Relaxed structures: P42/nmc HfO2(001) on I-42m Zr3GeO8(001)

2 cells of HfO2(001) on 1 of Zr3GeO8(001), with [1-10] along [100]; the film is strained by −0.6% and −0.6% in the plane and +0.5% along its normal. The learned potential PET-MAD placed the film on the substrate, for up to three pairs of terminations. DFT then relaxed up to 6 Å on each side of the interface, with the rest of the substrate held and the rest of the film rigid, and the same atoms of each slab alone.

The strained slab of P42/nmc HfO2(001) alone (14 Hf and 28 O atoms), relaxed in r2SCAN+rVV10:
42
Lattice="5.0088 0 0 0 5.0088 0 0 0 30.72" pbc="T T F"
O 1.24 1.246 6.568
O 3.743 3.754 6.568
Hf 4.993 2.502 7.512
Hf 2.489 5.006 7.52
O 3.754 1.242 8.46
O 1.245 3.74 8.46
O 1.254 1.232 9.179
O 3.749 3.746 9.178
Hf 2.487 2.503 10.159
Hf 4.992 5.007 10.157
O 3.743 1.25 11.165
O 1.234 3.756 11.165
O 1.237 1.253 11.753
O 3.736 3.752 11.753
Hf 4.98 2.492 12.772
Hf 2.476 4.996 12.772
O 3.728 1.24 13.815
O 1.224 3.744 13.815
O 1.224 1.24 14.317
O 3.728 3.744 14.317
Hf 2.476 2.492 15.36
Hf 4.98 4.996 15.36
O 3.728 1.24 16.403
O 1.224 3.744 16.403
O 1.224 1.24 16.905
O 3.728 3.744 16.905
Hf 4.98 2.492 17.948
Hf 2.476 4.996 17.948
O 3.736 1.232 18.967
O 1.231 3.736 18.967
O 1.23 1.234 19.56
O 3.735 3.739 19.56
Hf 2.47 2.497 20.566
Hf 4.974 5.001 20.566
O 3.737 1.256 21.547
O 1.233 3.761 21.547
O 1.235 1.259 22.27
O 3.739 3.763 22.27
Hf 2.484 0.004 23.214
Hf 4.988 2.509 23.214
O 3.737 1.257 24.166
O 1.233 3.761 24.166

The interface (4 Ge, 14 Hf, 60 O and 12 Zr atoms), relaxed in r2SCAN+rVV10:
90
Lattice="5.0088 0 0 0 5.0088 0 0 0 51.84" pbc="T T F"
O 1.334 1.342 6.736
O 3.663 3.671 6.735
Ge 2.499 2.505 7.441
Zr 5.003 0.002 7.672
O 3.58 1.425 8.403
O 1.418 3.585 8.404
O 0.961 0.966 9.338
O 4.038 4.044 9.337
Zr 2.501 0.003 10.228
Zr 5.007 2.507 10.227
O 3.478 1.532 11.158
O 1.53 3.48 11.157
O 1.069 1.069 11.92
O 3.94 3.94 11.92
Ge 0 0 12.857
Zr 2.504 2.504 12.857
O 3.94 1.069 13.794
O 1.069 3.94 13.794
O 1.519 1.519 14.519
O 3.49 3.49 14.519
Zr 2.504 0 15.471
Zr 0 2.504 15.471
O 4.023 0.986 16.422
O 0.986 4.023 16.422
O 1.435 1.435 17.147
O 3.573 3.573 17.147
Zr 0 0 18.084
Ge 2.504 2.504 18.084
O 3.573 1.435 19.021
O 1.435 3.573 19.021
O 0.986 0.986 19.746
O 4.023 4.023 19.746
Zr 2.504 0 20.698
Zr 0 2.504 20.698
O 3.491 1.517 21.654
O 1.518 3.491 21.654
O 1.063 1.062 22.362
O 3.947 3.945 22.361
Zr 2.504 2.503 23.308
Ge 0 5.008 23.302
O 3.957 1.05 24.272
O 1.051 3.956 24.272
O 1.518 1.517 24.923
O 3.49 3.489 24.923
Zr 5.006 2.5 25.897
Zr 2.501 5.005 25.897
O 3.766 1.236 26.938
O 1.238 3.763 26.939
O 1.244 1.243 27.472
O 3.758 3.757 27.472
Hf 2.498 2.504 28.488
Hf 5.002 5.008 28.516
O 3.739 1.258 29.537
O 1.253 3.745 29.537
O 1.231 1.236 30.065
O 3.759 3.764 30.065
Hf 4.991 2.493 31.1
Hf 2.487 4.997 31.101
O 3.741 1.24 32.138
O 1.236 3.744 32.139
O 1.236 1.24 32.657
O 3.739 3.744 32.657
Hf 2.485 2.495 33.697
Hf 4.989 4.999 33.697
O 3.737 1.242 34.74
O 1.233 3.747 34.74
O 1.233 1.242 35.242
O 3.737 3.747 35.242
Hf 4.989 2.495 36.285
Hf 2.485 4.999 36.285
O 3.737 1.242 37.328
O 1.233 3.747 37.328
O 1.233 1.242 37.83
O 3.737 3.747 37.83
Hf 2.485 2.495 38.873
Hf 4.989 4.999 38.873
O 3.745 1.25 39.892
O 1.24 3.755 39.892
O 1.239 1.247 40.485
O 3.744 3.752 40.485
Hf 4.983 2.49 41.491
Hf 2.479 4.994 41.491
O 3.746 1.226 42.471
O 1.242 3.73 42.471
O 1.244 1.223 43.194
O 3.748 3.728 43.194
Hf 2.492 2.477 44.139
Hf 4.997 4.982 44.139
O 3.746 1.225 45.091
O 1.242 3.73 45.091
